Relaxed structures from a DFT study of atomic P on the Cu(110) surface; 1.8 P atoms/nm²

They can include metastable forms, forms that only their symmetry keeps from distorting, and reference structures, such as a clean host or a free molecule. Many lattices were held, and may come from another functional. Learned potentials proposed many of the starting structures, and made any amorphous part.

A slab (54 Cu and 1 P atoms), relaxed in rev-vdW-DF2 with the first 18 atoms held:
55
Lattice="7.6515 0 0 -2.5505 7.2139 0 0 0 23.7" pbc="T T F"
Cu 0 0 5.5
Cu 3.401 1.202 5.5
Cu -0.85 2.405 5.5
Cu 2.551 3.607 5.5
Cu -1.7 4.809 5.5
Cu 1.7 6.012 5.5
Cu 5.526 0.601 6.775
Cu 1.275 1.803 6.775
Cu 4.676 3.006 6.775
Cu 0.425 4.208 6.775
Cu 3.826 5.41 6.775
Cu -0.425 6.613 6.775
Cu 0 0 8.05
Cu 3.401 1.202 8.05
Cu -0.85 2.405 8.05
Cu 2.551 3.607 8.05
Cu -1.7 4.809 8.05
Cu 1.7 6.012 8.05
Cu 5.526 0.6 9.325
Cu 1.275 1.803 9.315
Cu 4.676 3.007 9.325
Cu 0.423 4.207 9.334
Cu 3.826 5.41 9.326
Cu -0.423 6.614 9.334
Cu 7.65 0 10.606
Cu 3.406 1.205 10.604
Cu 6.796 2.401 10.604
Cu 2.552 3.607 10.606
Cu -1.701 4.812 10.619
Cu 1.701 6.009 10.619
Cu 1.275 1.803 11.849
Cu 5.526 0.596 11.884
Cu 4.676 3.011 11.884
Cu 0.428 4.203 11.891
Cu 3.826 5.41 11.89
Cu -0.428 6.617 11.891
Cu 3.429 1.205 13.158
Cu 6.773 2.402 13.159
Cu 2.586 3.628 13.169
Cu 5.935 4.803 13.173
Cu 1.717 6.018 13.173
Cu 5.066 7.193 13.169
Cu 1.275 1.803 14.29
Cu 0.422 4.224 14.442
Cu -0.422 6.597 14.442
Cu 5.517 0.618 14.52
Cu 4.685 2.989 14.52
Cu 3.826 5.41 14.534
Cu 5.947 4.805 15.645
Cu 1.704 6.016 15.645
Cu 0.065 0.019 15.712
Cu 3.334 1.177 15.71
Cu -0.784 2.43 15.71
Cu 2.486 3.588 15.712
P 1.275 1.804 16.631

A slab (54 Cu and 1 P atoms), relaxed in rev-vdW-DF2 with the first 18 atoms held:
55
Lattice="7.6515 0 0 -2.5505 7.2139 0 0 0 23.7" pbc="T T F"
Cu 0 0 5.5
Cu 3.401 1.202 5.5
Cu -0.85 2.405 5.5
Cu 2.551 3.607 5.5
Cu -1.7 4.809 5.5
Cu 1.7 6.012 5.5
Cu 5.526 0.601 6.775
Cu 1.275 1.803 6.775
Cu 4.676 3.006 6.775
Cu 0.425 4.208 6.775
Cu 3.826 5.41 6.775
Cu -0.425 6.613 6.775
Cu 0 0 8.05
Cu 3.401 1.202 8.05
Cu -0.85 2.405 8.05
Cu 2.551 3.607 8.05
Cu -1.7 4.809 8.05
Cu 1.7 6.012 8.05
Cu 5.522 0.602 9.326
Cu 1.274 1.805 9.329
Cu 4.68 3.007 9.33
Cu 0.429 4.205 9.329
Cu 3.821 5.406 9.322
Cu -0.421 6.617 9.32
Cu 3.399 1.207 10.609
Cu -0.85 2.406 10.602
Cu 2.557 3.606 10.622
Cu -1.702 4.82 10.594
Cu 1.7 6.009 10.606
Cu 5.101 7.2 10.586
Cu 5.523 0.597 11.875
Cu 1.27 1.803 11.88
Cu 4.687 3.009 11.896
Cu 0.431 4.21 11.89
Cu 3.835 5.411 11.892
Cu -0.432 6.609 11.88
Cu 3.37 1.198 13.146
P -0.83 2.409 13.122
Cu 1.693 6.003 13.147
Cu 2.58 3.611 13.163
Cu -1.692 4.808 13.174
Cu -2.542 7.211 13.158
Cu 5.526 0.595 14.382
Cu 1.278 1.8 14.472
Cu 4.686 3.017 14.505
Cu 0.434 4.225 14.489
Cu 3.845 5.409 14.487
Cu -0.434 6.614 14.472
Cu 3.375 1.204 15.646
Cu 2.544 3.607 15.629
Cu 0.017 0.005 15.703
Cu -0.82 2.416 15.657
Cu -1.682 4.825 15.687
Cu 1.7 6.023 15.654
Cu 5.521 0.655 16.754

A slab (54 Cu and 1 P atoms), relaxed in rev-vdW-DF2 with the first 18 atoms held:
55
Lattice="7.6515 0 0 -2.5505 7.2139 0 0 0 23.7" pbc="T T F"
Cu 0 0 5.5
Cu 3.401 1.202 5.5
Cu -0.85 2.405 5.5
Cu 2.551 3.607 5.5
Cu -1.7 4.809 5.5
Cu 1.7 6.012 5.5
Cu 5.526 0.601 6.775
Cu 1.275 1.803 6.775
Cu 4.676 3.006 6.775
Cu 0.425 4.208 6.775
Cu 3.826 5.41 6.775
Cu -0.425 6.613 6.775
Cu 0 0 8.05
Cu 3.401 1.202 8.05
Cu -0.85 2.405 8.05
Cu 2.551 3.607 8.05
Cu -1.7 4.809 8.05
Cu 1.7 6.012 8.05
Cu 5.529 0.604 9.326
Cu 1.277 1.803 9.326
Cu 4.671 3.002 9.324
Cu 0.433 4.211 9.322
Cu 3.822 5.411 9.329
Cu -0.431 6.609 9.33
Cu 7.65 0.001 10.601
Cu 3.4 1.199 10.606
Cu -0.851 2.419 10.591
Cu 2.553 3.607 10.621
Cu 5.95 4.794 10.594
Cu 1.698 6.014 10.61
Cu 5.527 0.608 11.87
Cu 1.279 1.808 11.886
Cu 4.683 3.007 11.893
Cu 0.417 4.21 11.884
Cu 3.825 5.412 11.895
Cu -0.432 6.609 11.882
P 0.011 0.003 13.116
Cu 3.413 1.212 13.15
Cu 1.671 6.004 13.149
Cu -0.838 2.417 13.163
Cu 2.552 3.612 13.159
Cu 5.943 4.808 13.171
Cu 5.536 0.611 14.384
Cu 1.285 1.812 14.476
Cu 4.684 3.016 14.491
Cu 0.417 4.212 14.478
Cu 3.826 5.402 14.5
Cu -0.435 6.611 14.475
Cu 2.54 3.604 15.631
Cu 1.681 6.012 15.648
Cu 0.021 0.013 15.652
Cu 3.398 1.192 15.654
Cu -0.832 2.421 15.702
Cu -1.687 4.811 15.681
Cu 5.548 0.577 16.759

A slab (54 Cu and 1 P atoms), relaxed in rev-vdW-DF2 with the first 18 atoms held:
55
Lattice="7.6515 0 0 -2.5505 7.2139 0 0 0 23.7" pbc="T T F"
Cu 0 0 5.5
Cu 3.401 1.202 5.5
Cu -0.85 2.405 5.5
Cu 2.551 3.607 5.5
Cu -1.7 4.809 5.5
Cu 1.7 6.012 5.5
Cu 5.526 0.601 6.775
Cu 1.275 1.803 6.775
Cu 4.676 3.006 6.775
Cu 0.425 4.208 6.775
Cu 3.826 5.41 6.775
Cu -0.425 6.613 6.775
Cu 0 0 8.05
Cu 3.401 1.202 8.05
Cu -0.85 2.405 8.05
Cu 2.551 3.607 8.05
Cu -1.7 4.809 8.05
Cu 1.7 6.012 8.05
Cu 5.524 0.611 9.315
Cu 1.275 1.804 9.336
Cu 4.678 2.996 9.315
Cu 0.42 4.208 9.339
Cu 3.826 5.411 9.316
Cu -0.42 6.613 9.339
Cu 3.415 1.203 10.625
Cu 6.788 2.403 10.625
Cu 2.551 3.609 10.612
Cu 5.937 4.807 10.612
Cu 1.715 6.014 10.612
Cu -2.55 7.212 10.611
Cu 5.53 0.608 11.908
Cu 1.276 1.803 11.899
Cu 4.673 2.997 11.909
Cu 0.402 4.202 11.891
P 3.827 5.409 11.915
Cu -0.402 6.617 11.891
Cu 0.013 0.011 13.161
Cu 3.42 1.209 13.189
Cu 6.783 2.396 13.189
Cu 2.538 3.595 13.162
Cu -1.696 4.801 13.163
Cu 1.696 6.018 13.162
Cu 3.826 5.41 14.399
Cu 1.276 1.803 14.478
Cu 0.418 4.215 14.47
Cu -0.417 6.604 14.47
Cu 5.524 0.62 14.554
Cu 4.679 2.986 14.554
Cu 0.033 0.006 15.673
Cu 3.358 1.18 15.674
Cu -0.807 2.425 15.674
Cu 2.519 3.6 15.673
Cu -1.68 4.815 15.674
Cu 1.68 6.004 15.674
Cu 3.826 5.411 16.765

A slab (54 Cu and 1 P atoms), relaxed in rev-vdW-DF2 with the first 18 atoms held:
55
Lattice="7.6515 0 0 -2.5505 7.2139 0 0 0 23.7" pbc="T T F"
Cu 0 0 5.5
Cu 3.401 1.202 5.5
Cu -0.85 2.405 5.5
Cu 2.551 3.607 5.5
Cu -1.7 4.809 5.5
Cu 1.7 6.012 5.5
Cu 5.526 0.601 6.775
Cu 1.275 1.803 6.775
Cu 4.676 3.006 6.775
Cu 0.425 4.208 6.775
Cu 3.826 5.41 6.775
Cu -0.425 6.613 6.775
Cu 0 0 8.05
Cu 3.401 1.202 8.05
Cu -0.85 2.405 8.05
Cu 2.551 3.607 8.05
Cu -1.7 4.809 8.05
Cu 1.7 6.012 8.05
Cu 5.524 0.6 9.331
Cu 1.277 1.804 9.329
Cu 4.674 3.002 9.318
Cu 0.426 4.21 9.324
Cu 3.824 5.412 9.329
Cu -0.426 6.618 9.326
Cu 7.649 0 10.619
Cu 3.401 1.198 10.632
Cu -0.848 2.403 10.598
Cu 2.554 3.605 10.603
Cu -1.699 4.817 10.595
Cu 1.695 6.016 10.615
Cu 5.521 0.602 11.9
Cu 1.283 1.798 11.886
Cu 4.685 3.009 11.855
Cu 0.421 4.208 11.87
Cu 3.825 5.414 11.887
Cu -0.431 6.618 11.903
Cu -0.808 2.4 13.15
Cu 2.527 3.612 13.133
Cu 7.63 0.006 13.181
Cu 3.388 1.188 13.208
Cu -1.689 4.825 13.153
Cu 1.692 6.002 13.154
Cu 4.686 3.029 14.312
Cu 5.494 0.634 14.519
Cu 1.302 1.768 14.518
Cu 0.435 4.202 14.476
Cu 3.799 5.414 14.463
Cu -0.481 6.554 14.527
P 3.327 1.049 15.669
Cu -0.788 2.405 15.657
Cu 2.566 3.606 15.663
Cu 5.88 4.712 15.701
Cu 1.68 6.023 15.682
Cu 5.045 7.172 15.658
Cu 4.654 2.636 16.656

A slab (54 Cu and 1 P atoms), relaxed in rev-vdW-DF2 with the first 18 atoms held:
55
Lattice="7.6515 0 0 -2.5505 7.2139 0 0 0 23.7" pbc="T T F"
Cu 0 0 5.5
Cu 3.401 1.202 5.5
Cu -0.85 2.405 5.5
Cu 2.551 3.607 5.5
Cu -1.7 4.809 5.5
Cu 1.7 6.012 5.5
Cu 5.526 0.601 6.775
Cu 1.275 1.803 6.775
Cu 4.676 3.006 6.775
Cu 0.425 4.208 6.775
Cu 3.826 5.41 6.775
Cu -0.425 6.613 6.775
Cu 0 0 8.05
Cu 3.401 1.202 8.05
Cu -0.85 2.405 8.05
Cu 2.551 3.607 8.05
Cu -1.7 4.809 8.05
Cu 1.7 6.012 8.05
Cu 5.529 0.606 9.329
Cu 1.272 1.802 9.33
Cu 4.679 3.008 9.318
Cu 0.424 4.207 9.325
Cu 3.826 5.41 9.327
Cu -0.424 6.612 9.325
Cu 7.647 0 10.614
Cu 3.401 1.201 10.598
Cu -0.846 2.404 10.635
Cu 2.546 3.609 10.599
Cu -1.694 4.808 10.603
Cu 1.704 6.014 10.616
Cu 4.675 3.005 11.846
Cu 5.527 0.599 11.913
Cu 1.27 1.803 11.887
Cu 0.429 4.216 11.899
Cu 3.827 5.407 11.887
Cu -0.421 6.609 11.874
Cu 3.386 1.179 13.139
Cu 2.534 3.619 13.149
Cu -1.687 4.818 13.138
Cu -0.839 2.412 13.206
Cu 1.709 6.013 13.187
Cu -2.537 7.206 13.152
Cu 4.644 3.006 14.309
Cu 5.55 0.641 14.537
Cu 1.332 1.806 14.473
Cu 3.844 5.438 14.47
Cu -0.421 6.567 14.468
Cu 0.458 4.164 14.555
Cu 1.728 5.986 15.647
Cu 0.045 0.017 15.68
Cu 3.366 1.132 15.658
P -0.668 2.325 15.671
Cu 2.708 3.592 15.707
Cu 5.933 4.774 15.661
Cu 4.956 2.684 16.645

A slab (54 Cu and 1 P atoms), relaxed in rev-vdW-DF2 with the first 18 atoms held:
55
Lattice="7.6515 0 0 -2.5505 7.2139 0 0 0 23.7" pbc="T T F"
Cu 0 0 5.5
Cu 3.401 1.202 5.5
Cu -0.85 2.405 5.5
Cu 2.551 3.607 5.5
Cu -1.7 4.809 5.5
Cu 1.7 6.012 5.5
Cu 5.526 0.601 6.775
Cu 1.275 1.803 6.775
Cu 4.676 3.006 6.775
Cu 0.425 4.208 6.775
Cu 3.826 5.41 6.775
Cu -0.425 6.613 6.775
Cu 0 0 8.05
Cu 3.401 1.202 8.05
Cu -0.85 2.405 8.05
Cu 2.551 3.607 8.05
Cu -1.7 4.809 8.05
Cu 1.7 6.012 8.05
Cu 5.526 0.599 9.32
Cu 1.274 1.803 9.328
Cu 4.674 3.006 9.316
Cu 0.429 4.212 9.331
Cu 3.829 5.41 9.336
Cu -0.429 6.609 9.327
Cu 0.003 0 10.62
Cu 3.389 1.193 10.593
Cu -0.842 2.407 10.591
Cu 2.548 3.608 10.621
Cu -1.693 4.813 10.625
Cu 1.696 6.012 10.617
Cu 4.671 3.015 11.814
Cu 5.528 0.59 11.857
Cu 1.272 1.805 11.897
Cu 0.443 4.21 11.896
Cu 3.819 5.426 11.901
Cu -0.433 6.597 11.909
Cu 3.403 1.209 13.116
Cu 6.793 2.402 13.12
Cu 2.59 3.624 13.239
Cu 5.9 4.814 13.227
Cu 1.745 6.023 13.187
Cu 5.064 7.197 13.192
P 4.728 2.895 14.213
Cu 0.396 4.288 14.393
Cu -0.424 6.731 14.421
Cu 5.529 0.579 14.53
Cu 1.204 1.861 14.455
Cu 3.828 5.356 14.749
Cu 3.347 1.354 15.636
Cu 0.021 0.098 15.684
Cu -0.879 2.556 15.658
Cu 1.571 6.078 15.684
Cu -1.433 5.067 15.842
Cu 2.166 3.634 15.874
Cu 4.513 3.461 16.43
